Relaxed structures from a DFT study of NH2 adsorbed on fluorinated rutile SnO2(110), with 4.7 terminal F and 4.7 bridging F per nm²

They can include metastable forms and reference structures, such as a clean host or a free molecule. Learned potentials proposed many of the starting structures, and made any amorphous part.

A slab (F24H2NO84Sn48, net moment 1 μB), relaxed in r2SCAN+rVV10 with the first 78 atoms held:
159
Lattice="11.7086 0 0 4.0184 10.9974 0 0 0 31" pbc="T T F"
F 2.622 1.834 5.001
F 5.241 3.667 5.001
F 7.865 5.499 5.001
F 10.487 7.33 5.001
F 13.108 9.16 5.001
F 4.019 10.996 5
F 7.162 0.92 5.77
F 9.783 2.751 5.77
F 12.404 4.586 5.769
F 3.317 6.419 5.77
F 5.939 8.251 5.77
F 8.559 10.085 5.769
Sn 11.705 0.003 6.897
Sn 2.618 1.837 6.897
Sn 5.239 3.67 6.898
Sn 7.86 5.502 6.898
Sn 10.481 7.336 6.897
Sn 13.102 9.168 6.897
O 9.626 0.186 7.003
O 4.697 1.655 7.011
O 12.247 2.019 7.004
O 7.318 3.487 7.01
O 3.159 3.853 7.006
O 9.939 5.321 7.011
O 5.781 5.686 7.006
O 12.559 7.154 7.012
O 8.402 7.519 7.005
O 3.473 8.987 7.01
O 11.023 9.352 7.005
O 6.094 10.82 7.011
Sn 5.851 0.004 7.1
Sn 8.472 1.837 7.101
Sn 11.093 3.67 7.098
Sn 13.714 5.503 7.1
Sn 4.627 7.336 7.1
Sn 7.248 9.169 7.099
O 7.161 0.921 8.353
O 9.782 2.755 8.352
O 12.402 4.587 8.352
O 3.316 6.42 8.352
O 5.937 8.254 8.352
O 8.558 10.087 8.352
O 11.704 0.006 8.982
O 2.617 1.838 8.983
O 5.239 3.671 8.984
O 7.86 5.503 8.984
O 10.481 7.336 8.983
O 13.102 9.17 8.983
Sn 1.308 0.92 10.277
Sn 3.929 2.753 10.277
Sn 6.55 4.586 10.278
Sn 9.171 6.419 10.278
Sn 11.792 8.252 10.277
Sn 14.413 10.085 10.277
O 9.217 0.771 10.363
Sn 7.162 0.921 10.416
O 5.106 1.071 10.364
O 11.839 2.604 10.364
Sn 9.783 2.753 10.415
O 7.727 2.903 10.363
O 2.751 4.437 10.364
Sn 12.404 4.586 10.414
O 10.348 4.736 10.364
O 5.373 6.27 10.362
Sn 3.317 6.42 10.415
O 12.969 6.569 10.362
O 7.994 8.103 10.363
Sn 5.938 8.252 10.415
O 3.882 8.402 10.363
O 10.614 9.936 10.362
Sn 8.559 10.085 10.415
O 6.503 10.235 10.362
O 11.706 0.004 11.594
O 2.618 1.837 11.595
O 5.239 3.671 11.595
O 7.86 5.504 11.595
O 10.482 7.336 11.595
O 13.102 9.169 11.594
O 7.159 0.921 12.449
O 9.796 2.765 12.459
O 12.406 4.589 12.467
O 3.317 6.421 12.466
O 5.938 8.254 12.469
O 8.544 10.077 12.462
Sn 11.705 0.004 13.632
Sn 2.618 1.838 13.632
Sn 5.239 3.671 13.628
Sn 7.86 5.505 13.631
Sn 10.482 7.336 13.632
Sn 13.102 9.17 13.628
O 9.648 0.158 13.699
O 4.675 1.685 13.705
Sn 8.482 1.845 13.732
O 12.271 1.987 13.717
O 7.298 3.519 13.703
O 3.185 3.818 13.718
O 9.917 5.354 13.72
O 5.806 5.65 13.719
O 12.537 7.189 13.721
O 8.427 7.486 13.719
O 3.448 9.022 13.72
O 11.044 9.321 13.701
O 6.071 10.853 13.724
Sn 9.858 10.994 13.738
Sn 11.1 3.674 13.783
Sn 13.716 5.504 13.781
Sn 4.627 7.336 13.78
Sn 7.245 9.166 13.791
O 7.165 0.919 15.029
O 9.772 2.742 15.087
O 12.404 4.583 15.096
O 3.318 6.419 15.09
O 5.939 8.251 15.096
O 8.576 10.095 15.1
O 11.682 0.025 15.721
O 2.631 1.827 15.72
O 5.255 3.647 15.715
O 7.87 5.486 15.718
O 10.473 7.359 15.721
O 13.081 9.201 15.715
Sn 1.306 0.92 16.962
Sn 7.161 0.921 17.036
Sn 3.927 2.763 16.964
Sn 6.543 4.594 16.958
Sn 9.17 6.423 16.963
Sn 11.8 8.248 16.964
Sn 14.413 10.076 16.965
O 5.122 1.116 17.142
O 11.85 2.568 17.105
O 7.689 2.91 17.127
O 2.775 4.406 17.085
O 10.319 4.763 17.1
O 5.395 6.239 17.081
O 12.946 6.598 17.073
O 8.021 8.076 17.097
O 3.862 8.435 17.073
O 6.484 10.271 17.093
O 9.203 0.735 17.157
Sn 9.786 2.762 17.154
Sn 12.408 4.589 17.173
Sn 3.316 6.422 17.168
Sn 5.936 8.252 17.174
O 10.665 9.938 17.158
Sn 8.555 10.084 17.178
F 11.688 0.012 18.311
F 2.627 1.834 18.306
F 5.245 3.671 18.313
F 7.861 5.487 18.306
F 10.483 7.346 18.307
F 13.125 9.134 18.307
F 9.701 2.705 19.091
F 12.381 4.574 19.079
F 3.312 6.424 19.073
F 5.943 8.264 19.079
F 8.617 10.132 19.089
F 7.045 1.117 19.249
N 8.173 0.54 20.034
H 8.796 1.362 20.029
H 7.71 0.511 20.944

A slab (F24H2NO84Sn48, net moment 1 μB), relaxed in r2SCAN+rVV10 with the first 78 atoms held:
159
Lattice="11.7086 0 0 4.0184 10.9974 0 0 0 31" pbc="T T F"
F 2.622 1.834 5.001
F 5.241 3.667 5.001
F 7.865 5.499 5.001
F 10.487 7.33 5.001
F 13.108 9.16 5.001
F 4.019 10.996 5
F 7.162 0.92 5.77
F 9.783 2.751 5.77
F 12.404 4.586 5.769
F 3.317 6.419 5.77
F 5.939 8.251 5.77
F 8.559 10.085 5.769
Sn 11.705 0.003 6.897
Sn 2.618 1.837 6.897
Sn 5.239 3.67 6.898
Sn 7.86 5.502 6.898
Sn 10.481 7.336 6.897
Sn 13.102 9.168 6.897
O 9.626 0.186 7.003
O 4.697 1.655 7.011
O 12.247 2.019 7.004
O 7.318 3.487 7.01
O 3.159 3.853 7.006
O 9.939 5.321 7.011
O 5.781 5.686 7.006
O 12.559 7.154 7.012
O 8.402 7.519 7.005
O 3.473 8.987 7.01
O 11.023 9.352 7.005
O 6.094 10.82 7.011
Sn 5.851 0.004 7.1
Sn 8.472 1.837 7.101
Sn 11.093 3.67 7.098
Sn 13.714 5.503 7.1
Sn 4.627 7.336 7.1
Sn 7.248 9.169 7.099
O 7.161 0.921 8.353
O 9.782 2.755 8.352
O 12.402 4.587 8.352
O 3.316 6.42 8.352
O 5.937 8.254 8.352
O 8.558 10.087 8.352
O 11.704 0.006 8.982
O 2.617 1.838 8.983
O 5.239 3.671 8.984
O 7.86 5.503 8.984
O 10.481 7.336 8.983
O 13.102 9.17 8.983
Sn 1.308 0.92 10.277
Sn 3.929 2.753 10.277
Sn 6.55 4.586 10.278
Sn 9.171 6.419 10.278
Sn 11.792 8.252 10.277
Sn 14.413 10.085 10.277
O 9.217 0.771 10.363
Sn 7.162 0.921 10.416
O 5.106 1.071 10.364
O 11.839 2.604 10.364
Sn 9.783 2.753 10.415
O 7.727 2.903 10.363
O 2.751 4.437 10.364
Sn 12.404 4.586 10.414
O 10.348 4.736 10.364
O 5.373 6.27 10.362
Sn 3.317 6.42 10.415
O 12.969 6.569 10.362
O 7.994 8.103 10.363
Sn 5.938 8.252 10.415
O 3.882 8.402 10.363
O 10.614 9.936 10.362
Sn 8.559 10.085 10.415
O 6.503 10.235 10.362
O 11.706 0.004 11.594
O 2.618 1.837 11.595
O 5.239 3.671 11.595
O 7.86 5.504 11.595
O 10.482 7.336 11.595
O 13.102 9.169 11.594
O 7.163 0.922 12.454
O 9.792 2.762 12.462
O 12.403 4.59 12.468
O 3.315 6.423 12.467
O 5.934 8.253 12.468
O 8.548 10.08 12.46
Sn 11.705 0.009 13.629
Sn 2.614 1.842 13.63
Sn 5.237 3.675 13.628
Sn 7.857 5.508 13.632
Sn 10.477 7.338 13.629
Sn 13.101 9.172 13.625
Sn 5.84 0.004 13.741
O 9.647 0.16 13.711
O 4.671 1.69 13.705
Sn 8.479 1.849 13.747
O 12.268 1.992 13.717
O 7.294 3.525 13.706
O 3.181 3.823 13.721
O 9.912 5.357 13.715
O 5.803 5.657 13.72
O 12.532 7.193 13.719
O 8.421 7.491 13.716
O 3.447 9.027 13.719
O 11.042 9.324 13.71
O 6.07 10.857 13.713
Sn 11.094 3.678 13.785
Sn 13.712 5.508 13.781
Sn 4.623 7.341 13.783
Sn 7.24 9.17 13.78
O 7.154 0.931 15.044
O 9.768 2.755 15.096
O 12.394 4.596 15.099
O 3.311 6.428 15.092
O 5.936 8.266 15.101
O 8.563 10.099 15.088
O 11.706 0.018 15.717
O 2.622 1.829 15.719
O 5.25 3.658 15.713
O 7.863 5.5 15.722
O 10.465 7.345 15.717
O 13.092 9.184 15.71
Sn 11.793 8.249 16.943
Sn 14.416 10.085 16.944
Sn 1.305 0.931 16.972
Sn 3.917 2.773 16.953
Sn 6.537 4.602 16.961
Sn 9.164 6.425 16.973
O 9.211 0.731 17.108
Sn 7.158 0.936 17.061
O 5.098 1.12 17.133
O 11.849 2.576 17.105
O 7.68 2.924 17.137
O 2.764 4.415 17.074
O 10.31 4.766 17.123
O 5.391 6.251 17.079
O 12.942 6.61 17.088
O 8.022 8.09 17.118
O 3.853 8.442 17.09
O 10.652 9.926 17.112
O 6.494 10.283 17.132
Sn 9.783 2.759 17.17
Sn 12.4 4.596 17.176
Sn 3.313 6.425 17.17
Sn 5.931 8.26 17.178
Sn 8.554 10.09 17.154
F 11.684 0.014 18.305
F 2.625 1.851 18.309
F 5.212 3.701 18.302
F 7.848 5.505 18.311
F 10.481 7.363 18.307
F 13.072 9.211 18.313
F 9.659 2.601 19.084
F 12.386 4.582 19.081
F 3.312 6.428 19.074
F 5.955 8.275 19.084
F 8.767 10.18 19.09
N 7.073 0.748 19.306
H 6.336 0.058 19.54
H 7.965 0.531 19.758
F 6.656 1.937 19.899

A slab (F24H2NO84Sn48, net moment 1 μB), relaxed in r2SCAN+rVV10 with the first 78 atoms held:
159
Lattice="11.7086 0 0 4.0184 10.9974 0 0 0 31" pbc="T T F"
F 2.622 1.834 5.001
F 5.241 3.667 5.001
F 7.865 5.499 5.001
F 10.487 7.33 5.001
F 13.108 9.16 5.001
F 4.019 10.996 5
F 7.162 0.92 5.77
F 9.783 2.751 5.77
F 12.404 4.586 5.769
F 3.317 6.419 5.77
F 5.939 8.251 5.77
F 8.559 10.085 5.769
Sn 11.705 0.003 6.897
Sn 2.618 1.837 6.897
Sn 5.239 3.67 6.898
Sn 7.86 5.502 6.898
Sn 10.481 7.336 6.897
Sn 13.102 9.168 6.897
O 9.626 0.186 7.003
O 4.697 1.655 7.011
O 12.247 2.019 7.004
O 7.318 3.487 7.01
O 3.159 3.853 7.006
O 9.939 5.321 7.011
O 5.781 5.686 7.006
O 12.559 7.154 7.012
O 8.402 7.519 7.005
O 3.473 8.987 7.01
O 11.023 9.352 7.005
O 6.094 10.82 7.011
Sn 5.851 0.004 7.1
Sn 8.472 1.837 7.101
Sn 11.093 3.67 7.098
Sn 13.714 5.503 7.1
Sn 4.627 7.336 7.1
Sn 7.248 9.169 7.099
O 7.161 0.921 8.353
O 9.782 2.755 8.352
O 12.402 4.587 8.352
O 3.316 6.42 8.352
O 5.937 8.254 8.352
O 8.558 10.087 8.352
O 11.704 0.006 8.982
O 2.617 1.838 8.983
O 5.239 3.671 8.984
O 7.86 5.503 8.984
O 10.481 7.336 8.983
O 13.102 9.17 8.983
Sn 1.308 0.92 10.277
Sn 3.929 2.753 10.277
Sn 6.55 4.586 10.278
Sn 9.171 6.419 10.278
Sn 11.792 8.252 10.277
Sn 14.413 10.085 10.277
O 9.217 0.771 10.363
Sn 7.162 0.921 10.416
O 5.106 1.071 10.364
O 11.839 2.604 10.364
Sn 9.783 2.753 10.415
O 7.727 2.903 10.363
O 2.751 4.437 10.364
Sn 12.404 4.586 10.414
O 10.348 4.736 10.364
O 5.373 6.27 10.362
Sn 3.317 6.42 10.415
O 12.969 6.569 10.362
O 7.994 8.103 10.363
Sn 5.938 8.252 10.415
O 3.882 8.402 10.363
O 10.614 9.936 10.362
Sn 8.559 10.085 10.415
O 6.503 10.235 10.362
O 11.706 0.004 11.594
O 2.618 1.837 11.595
O 5.239 3.671 11.595
O 7.86 5.504 11.595
O 10.482 7.336 11.595
O 13.102 9.169 11.594
O 3.318 6.415 12.445
O 5.943 8.25 12.446
O 7.16 0.917 12.455
O 9.787 2.754 12.455
O 12.399 4.581 12.45
O 8.566 10.088 12.451
Sn 11.707 0.002 13.629
Sn 2.614 1.836 13.616
Sn 10.485 7.339 13.616
Sn 13.105 9.166 13.629
O 9.652 0.15 13.688
O 4.676 1.694 13.718
O 12.265 1.984 13.68
O 7.3 3.514 13.662
Sn 5.254 3.677 13.669
O 3.194 3.817 13.712
O 9.91 5.354 13.717
Sn 7.849 5.492 13.669
O 5.8 5.659 13.669
O 12.54 7.186 13.664
O 8.425 7.475 13.713
O 3.45 9.019 13.671
O 11.051 9.323 13.68
O 6.071 10.85 13.665
Sn 5.854 0.007 13.78
Sn 8.474 1.834 13.764
Sn 11.089 3.668 13.78
Sn 13.714 5.5 13.753
Sn 4.627 7.337 13.755
Sn 7.252 9.168 13.756
O 3.295 6.445 15.039
O 5.921 8.28 15.043
O 7.175 0.926 15.069
O 9.774 2.744 15.069
O 12.421 4.58 15.052
O 8.559 10.068 15.052
O 2.583 1.797 15.665
O 10.534 7.353 15.665
O 13.118 9.159 15.697
O 4.019 10.984 15.697
O 5.305 3.698 15.758
O 7.812 5.452 15.757
Sn 3.923 2.711 16.845
Sn 9.213 6.411 16.845
O 5.38 6.255 16.933
Sn 14.409 10.092 16.949
Sn 1.301 0.899 16.959
O 5.076 1.042 16.964
O 11.863 2.549 17.048
O 2.784 4.395 16.992
O 10.385 4.754 16.963
O 8.025 8.058 16.989
Sn 11.814 8.252 16.959
O 10.658 9.894 17.047
O 9.235 0.748 17.065
O 7.695 2.948 17.142
Sn 12.43 4.561 17.137
Sn 3.32 6.413 17.106
O 12.97 6.599 17.081
Sn 5.945 8.243 17.113
O 3.857 8.435 17.084
Sn 8.573 10.052 17.138
O 6.475 10.245 17.077
Sn 7.147 0.928 17.154
Sn 9.781 2.769 17.154
Sn 6.536 4.609 17.224
F 2.622 1.821 18.238
F 10.497 7.326 18.238
F 5.092 3.351 18.32
F 8.208 5.531 18.316
F 13.117 9.173 18.295
F 15.715 10.989 18.294
F 12.447 4.573 19.04
F 3.489 6.297 19.023
F 5.992 8.054 19.021
F 8.56 10.041 19.04
F 7.113 0.909 19.057
F 9.807 2.802 19.057
N 6.12 5.171 19.35
H 5.341 5.803 19.572
H 6.623 4.829 20.167
